Relaxed structures from a DFT study of NH3 adsorbed on GaAs(100)-(2×2), ending in As-S pairs

They can include metastable forms and reference structures, such as a clean host or a free molecule. Learned potentials proposed many of the starting structures, and made any amorphous part.

A slab (As36Ga32H7NS4), relaxed in r2SCAN+rVV10 with the first 36 atoms held:
80
Lattice="11.2952 0 0 0 11.2952 0 0 0 30" pbc="T T F"
H 3.928 4 5
H 10.191 4.471 5
H 9.575 9.648 5
H 4.544 10.119 5
As 6.583 0.917 6.046
As 1.889 1.906 6.046
As 0.935 6.565 6.046
As 7.536 7.554 6.046
As 3.643 3.648 6.442
As 10.476 4.823 6.442
As 9.291 9.296 6.442
As 4.828 10.471 6.442
Ga 2.82 0.202 7.57
Ga 5.652 2.622 7.57
Ga 0.201 2.829 7.589
Ga 2.623 5.642 7.589
Ga 8.467 5.849 7.57
Ga 0.004 8.27 7.57
Ga 5.848 8.477 7.589
Ga 8.271 11.29 7.589
As 9.883 1.412 8.9
As 7.059 4.236 8.859
As 4.236 7.059 8.9
As 1.412 9.883 8.859
As 4.236 1.412 9.121
As 9.883 7.059 9.121
As 1.412 4.236 9.159
As 7.059 9.883 9.159
Ga 0 0 10.432
Ga 5.648 0 10.432
Ga 2.824 2.824 10.432
Ga 8.471 2.824 10.432
Ga 0 5.648 10.432
Ga 5.648 5.648 10.432
Ga 2.824 8.471 10.432
Ga 8.471 8.471 10.432
As 1.451 1.363 11.846
As 7.016 1.464 11.846
As 4.303 4.177 11.843
As 9.816 4.288 11.841
As 7.101 7.012 11.847
As 1.367 7.113 11.841
As 9.947 9.827 11.847
As 4.176 9.942 11.841
Ga 8.492 0.003 13.094
Ga 11.251 2.808 13.095
Ga 2.847 5.648 13.079
Ga 5.639 8.491 13.095
Ga 5.664 2.834 13.426
Ga 8.461 5.64 13.416
Ga 0.019 8.479 13.428
Ga 2.805 11.279 13.414
As 1.399 4.238 14.378
As 4.234 7.071 14.413
As 7.08 9.883 14.421
As 9.882 1.391 14.455
As 4.233 1.406 14.902
As 7.066 4.239 14.94
As 9.881 7.05 14.897
As 1.423 9.886 14.933
Ga 2.558 2.921 16.022
Ga 0.225 5.532 16.039
Ga 5.551 5.912 16.05
Ga 11.147 0.158 16.108
Ga 8.582 2.587 16.092
Ga 2.938 8.246 16.065
Ga 8.313 8.62 16.084
Ga 5.885 11.183 16.065
S 10.441 3.683 17.232
S 3.664 4.798 17.187
S 4.796 9.336 17.232
S 9.423 10.335 17.248
H 5.464 2.97 17.513
As 7.568 0.889 17.649
As 0.788 2.022 17.564
As 2.018 6.44 17.561
As 6.461 7.698 17.566
N 5.955 2.49 18.262
H 5.257 2.034 18.84
H 6.404 3.199 18.832

A slab (As36Ga32H7NS4), relaxed in r2SCAN+rVV10 with the first 36 atoms held:
80
Lattice="11.2952 0 0 0 11.2952 0 0 0 30" pbc="T T F"
H 3.928 4 5
H 10.191 4.471 5
H 9.575 9.648 5
H 4.544 10.119 5
As 6.583 0.917 6.046
As 1.889 1.906 6.046
As 0.935 6.565 6.046
As 7.536 7.554 6.046
As 3.643 3.648 6.442
As 10.476 4.823 6.442
As 9.291 9.296 6.442
As 4.828 10.471 6.442
Ga 2.82 0.202 7.57
Ga 5.652 2.622 7.57
Ga 0.201 2.829 7.589
Ga 2.623 5.642 7.589
Ga 8.467 5.849 7.57
Ga 0.004 8.27 7.57
Ga 5.848 8.477 7.589
Ga 8.271 11.29 7.589
As 9.883 1.412 8.9
As 7.059 4.236 8.859
As 4.236 7.059 8.9
As 1.412 9.883 8.859
As 4.236 1.412 9.121
As 9.883 7.059 9.121
As 1.412 4.236 9.159
As 7.059 9.883 9.159
Ga 0 0 10.432
Ga 5.648 0 10.432
Ga 2.824 2.824 10.432
Ga 8.471 2.824 10.432
Ga 0 5.648 10.432
Ga 5.648 5.648 10.432
Ga 2.824 8.471 10.432
Ga 8.471 8.471 10.432
As 1.457 1.359 11.841
As 7.018 1.459 11.846
As 4.302 4.184 11.841
As 9.816 4.295 11.843
As 7.104 7.007 11.846
As 1.373 7.109 11.847
As 9.943 9.825 11.841
As 4.171 9.939 11.847
Ga 11.272 2.823 13.079
Ga 2.868 5.664 13.096
Ga 5.627 8.468 13.094
Ga 8.48 11.276 13.095
Ga 5.658 2.831 13.415
Ga 8.455 5.636 13.427
Ga 0.019 8.488 13.414
Ga 2.804 11.288 13.428
As 9.886 1.4 14.413
As 1.424 4.234 14.378
As 7.037 9.885 14.42
As 4.237 7.081 14.456
As 4.238 1.422 14.897
As 7.054 4.231 14.939
As 9.887 7.066 14.902
As 1.402 9.88 14.933
Ga 2.6 2.939 16.039
Ga 0.266 5.55 16.024
Ga 11.182 0.225 16.064
Ga 8.568 2.558 16.051
Ga 5.537 5.884 16.091
Ga 2.973 8.314 16.11
Ga 8.235 8.586 16.061
Ga 5.805 11.145 16.086
S 10.456 3.672 17.189
S 3.68 4.788 17.232
S 9.324 10.43 17.231
S 4.695 9.433 17.251
H 8.637 5.505 17.46
As 7.658 0.772 17.567
As 0.808 2.03 17.561
As 2.037 6.449 17.565
As 6.56 7.579 17.647
N 8.186 5.993 18.229
H 7.764 5.292 18.829
H 8.913 6.456 18.765
